Relaxed structures: amorphous Si52La40Ti8 oxide

A learned potential made each cell by melting and quenching, and DFT then relaxed it at 0 K.

A cell of the glass, with its volume free (La14O63Si18Ti3), relaxed in r2SCAN+rVV10:
98
Lattice="11.1092 0 0 0 11.1092 0 0 0 11.1092" pbc="T T T"
O 6.748 9.434 0.22
O 7.834 4.572 0.284
O 3.223 6.247 0.276
O 10.181 0.786 0.618
O 5.79 3.019 0.704
Si 6.284 4.598 0.708
O 0.496 6.603 0.709
O 10.89 3.289 0.89
Si 0.551 8.191 0.949
O 2.078 8.802 0.868
Si 3.519 9.478 1.166
O 2.784 3.822 1.343
O 7.252 7.246 1.313
Si 6.358 8.573 1.535
O 6.318 0.675 1.554
O 4.688 8.333 1.611
Si 10.725 1.835 1.671
Si 5.643 2.096 2.012
O 9.481 5.603 1.983
O 5.858 5.198 2.148
O 4.064 1.713 2.313
O 11.094 8.522 2.429
O 0.961 1.56 2.535
La 3.686 6.008 2.641
O 3.299 10.29 2.597
O 9.514 2.313 2.719
Ti 2.269 3.006 2.779
Ti 10.153 4.217 2.855
O 6.774 9.144 2.999
O 0.873 4.372 3.13
Si 3.774 0.48 3.424
O 6.368 2.509 3.38
La 7.852 0.354 3.488
La 7.862 6.432 3.49
Si 10.53 9.038 3.831
O 9.97 10.559 3.753
O 3.293 3.99 3.987
O 2.212 7.099 4.223
O 5.092 0.223 4.313
O 2.749 1.332 4.342
O 9.306 4.76 4.387
O 9.492 8.001 4.492
O 4.971 6.495 4.729
O 0.714 9.259 4.85
La 0.527 0.839 5.109
La 5.338 9.044 5.165
La 4.869 2.811 5.305
O 11.103 2.929 5.301
Si 1.935 8.252 5.316
La 1.352 4.929 5.443
O 7.398 10.214 5.577
O 8.57 1.381 5.704
O 7.137 7.163 5.69
O 6.486 4.512 5.775
O 3.118 9.213 5.809
Si 5.962 6.036 5.953
La 9.113 3.591 6.369
Si 7.751 0.307 6.624
O 1.314 7.366 6.592
O 3.124 4.037 6.654
La 8.755 8.368 6.885
O 6.301 1.098 6.978
O 1.747 1 7.17
O 0.169 4.431 7.41
O 9.339 6.102 7.448
O 5.455 6.389 7.456
O 5.507 9.07 7.625
O 8.591 10.746 7.807
O 10.796 8.935 7.992
O 4.801 2.928 8.067
Si 0.962 7.953 8.112
Si 3.382 3.748 8.202
Si 10.537 5.506 8.319
Si 6.091 1.962 8.39
Si 5.872 7.693 8.416
Si 1.207 1.582 8.586
O 7.445 2.79 8.58
La 3.459 10.362 8.707
O 10.724 1.923 8.758
O 2.217 8.583 8.825
O 0.505 6.594 8.916
O 7.418 7.647 8.9
O 2.205 2.894 8.98
O 3.409 5.106 9.111
O 5.459 0.875 9.424
O 1.483 0.352 9.625
O 4.753 7.527 9.61
O 10.034 4.852 9.726
La 10.225 10.65 9.706
Si 4.234 6.098 10.167
O 7.918 0.576 10.388
La 8.972 2.771 10.397
O 5.56 5.272 10.541
La 1.345 4.787 10.84
Ti 6.352 0.037 10.893
La 8.942 6.721 10.905
O 10.536 8.753 11.018
O 4.145 10.347 11.08

A cell of the glass, with its volume free (La14O65Si19Ti3), relaxed in r2SCAN+rVV10:
101
Lattice="11.2549 0 0 0 11.2549 0 0 0 11.2549" pbc="T T T"
La 2.034 3.858 0.136
O 8.492 6.258 0.117
La 9.734 2.425 0.333
La 7.1 8.054 0.32
O 0.906 8.44 0.317
Si 10.839 9.342 0.299
O 10.617 4.63 0.508
O 6.608 10.546 0.576
O 0.624 2.11 0.674
O 3.572 1.705 1.035
O 9.357 9.024 0.97
O 5.66 3.944 1.229
Si 9.421 5.479 1.159
O 11.016 10.691 1.235
Si 5.331 5.545 1.32
O 3.806 5.785 1.713
La 2.937 8.05 1.784
O 8.484 4.386 2.039
La 1.624 0.667 2.112
O 6.386 6.465 2.122
O 9.916 6.631 2.216
Si 6.251 10.443 2.215
O 5.554 8.978 2.291
Ti 9.5 10.349 2.45
O 9.526 1.048 2.667
O 2.177 3.125 2.72
O 3.273 10.29 2.673
O 5.779 0.567 2.799
O 1.354 6.766 2.835
O 7.74 10.015 2.873
La 4.704 2.507 3.053
Si 11.153 6.3 3.202
O 11.119 4.661 3.289
Si 7.935 4.32 3.604
Si 1.001 3.601 3.693
O 10.408 9.52 3.743
O 6.446 3.736 3.868
Si 9.768 1.827 4.103
O 0.166 2.212 4.085
La 6.807 7.774 4.12
O 8.913 3.174 4.299
Si 3.343 10.015 4.289
O 2.898 8.456 4.379
O 7.898 5.694 4.454
O 10.779 7.002 4.644
O 2.317 11.166 4.825
O 1.725 4.368 4.927
O 4.856 10.069 5.021
Si 10.273 8.518 5.071
O 9.602 0.829 5.33
O 4.048 2.973 5.446
O 8.731 8.477 5.531
La 1.837 7.055 5.901
O 5.446 7.053 5.885
Si 2.894 3.949 5.967
O 0.142 9.01 6.115
La 0.514 0.228 6.222
La 6.145 4.705 6.225
O 3.5 5.299 6.538
Si 5.426 10.46 6.532
O 6.942 11.008 6.496
O 0.223 5.087 7.016
O 6.464 2.656 7.15
O 2.054 3.079 7.13
O 10.791 2.408 7.304
Si 4.809 7.681 7.251
O 3.305 8.253 7.289
O 4.267 11.219 7.32
La 8.362 1.552 7.438
O 5.74 9.038 7.399
Si 0.549 3.566 7.646
O 7.745 5.42 7.703
O 9.814 10.819 7.728
La 8.14 9.187 7.798
La 4.317 2.075 8.008
O 1.212 7.055 8.449
Si 0.231 5.812 8.54
O 5.031 6.646 8.495
O 0.972 11.11 8.518
O 10.047 6.269 9.036
Si 10.695 11.118 9.076
O 0.628 4.268 9.175
Ti 8.292 5.86 9.301
O 7.342 11.02 9.315
O 7.592 7.625 9.396
La 2.137 9.097 9.382
O 5.365 3.493 9.56
O 10.005 1.137 9.743
O 2.82 2.031 9.861
Si 4.317 6.438 9.97
O 10.599 9.732 9.977
O 8.11 4.061 10.107
O 3.158 5.365 10.052
O 4.944 0.573 10.199
Si 6.528 0.337 10.558
O 3.894 7.907 10.575
Ti 6.514 3.507 10.792
Si 3.45 0.923 10.862
O 5.626 5.978 10.952
O 7.125 1.751 11.13
O 2.613 10.815 11.087

A cell of the glass, with its volume free (La14O63Si18Ti3), relaxed in r2SCAN+rVV10:
98
Lattice="11.1058 0 0 0 11.1058 0 0 0 11.1058" pbc="T T T"
O 9.449 7.967 0.042
O 7.393 2.039 0.125
Si 1.929 4.224 0.519
O 5.881 8.542 0.563
Si 8.76 9.319 0.679
O 7.181 6.198 0.944
O 2.585 7.367 0.895
O 10.089 10.291 0.884
O 3.981 10.371 0.932
La 9.49 5.517 0.971
O 10.648 1.73 1.17
O 0.673 4.833 1.262
O 1.389 11.021 1.385
La 3.218 1.467 1.455
O 3.224 3.968 1.489
La 5.638 4.573 1.609
Si 10.981 0.232 1.758
Si 7.43 2.199 1.752
O 0.668 8.44 2.144
O 7.995 3.688 2.153
O 8.215 9.026 2.178
O 5.874 2.189 2.318
Si 2.121 7.824 2.434
O 8.31 1.087 2.504
Si 4.259 10.029 2.483
O 5.837 10.255 2.832
O 3.393 8.722 2.977
O 9.685 5.745 3.202
O 1.791 2.3 3.289
O 10.538 11.082 3.306
O 4.566 5.6 3.378
O 3.629 0.104 3.463
O 1.915 6.771 3.629
Ti 7.161 9.204 3.655
La 2.423 4.432 3.821
Si 9.12 0.661 3.867
O 5.808 7.893 3.856
La 10.722 7.405 4.353
Si 5.315 6.486 4.488
O 8.087 10.729 4.536
La 5.574 1.14 4.643
La 8.961 4.091 4.607
O 9.745 1.904 4.67
O 8.272 7.983 4.665
O 6.773 5.75 4.882
La 1.2 0.991 5.026
O 4.261 3.221 4.976
O 0.424 5.102 5.367
O 1.313 9.735 5.411
O 5.723 9.989 5.539
Si 7.812 6.788 5.661
O 4.44 6.758 5.834
La 3.482 8.991 5.77
O 7.142 2.391 5.98
O 9.078 5.925 6.11
O 3.45 1.179 6.281
O 2.026 3.413 6.3
Si 3.614 2.802 6.425
O 10.258 8.286 6.533
Si 1.101 4.705 6.768
O 10.772 0.201 6.894
O 7.081 7.47 6.943
Ti 0.235 9.58 7.042
Ti 6.391 9.252 7.065
Si 7.354 3.015 7.443
O 2.008 5.939 7.395
O 6.98 4.553 7.561
O 4.272 3.527 7.676
O 1.871 8.62 7.663
O 9.013 2.999 7.754
O 0.154 4.217 7.965
O 4.874 9.201 7.964
O 7.502 10.169 8.075
La 5.193 5.562 8.23
Si 1.783 7.191 8.432
La 9.117 7.47 8.643
O 6.834 2.039 8.686
La 9.298 0.416 8.762
Si 9.899 3.936 8.782
O 10.475 9.495 8.843
O 0.519 7.114 9.396
O 3.159 7.342 9.378
O 9.291 5.231 9.48
O 6.797 7.182 9.546
O 0.343 0.586 9.982
O 10.226 2.889 10.005
Si 6.139 2.411 10.156
La 5.639 10.206 10.172
O 5.767 3.955 10.317
O 2.527 5.165 10.438
O 4.96 1.369 10.506
O 7.935 10.18 10.709
Si 0.197 1.952 10.785
Si 3.261 6.558 10.796
La 0.732 9.196 10.795
O 1.624 2.742 10.956
O 4.826 6.28 11.032
Si 6.308 7.144 11.075
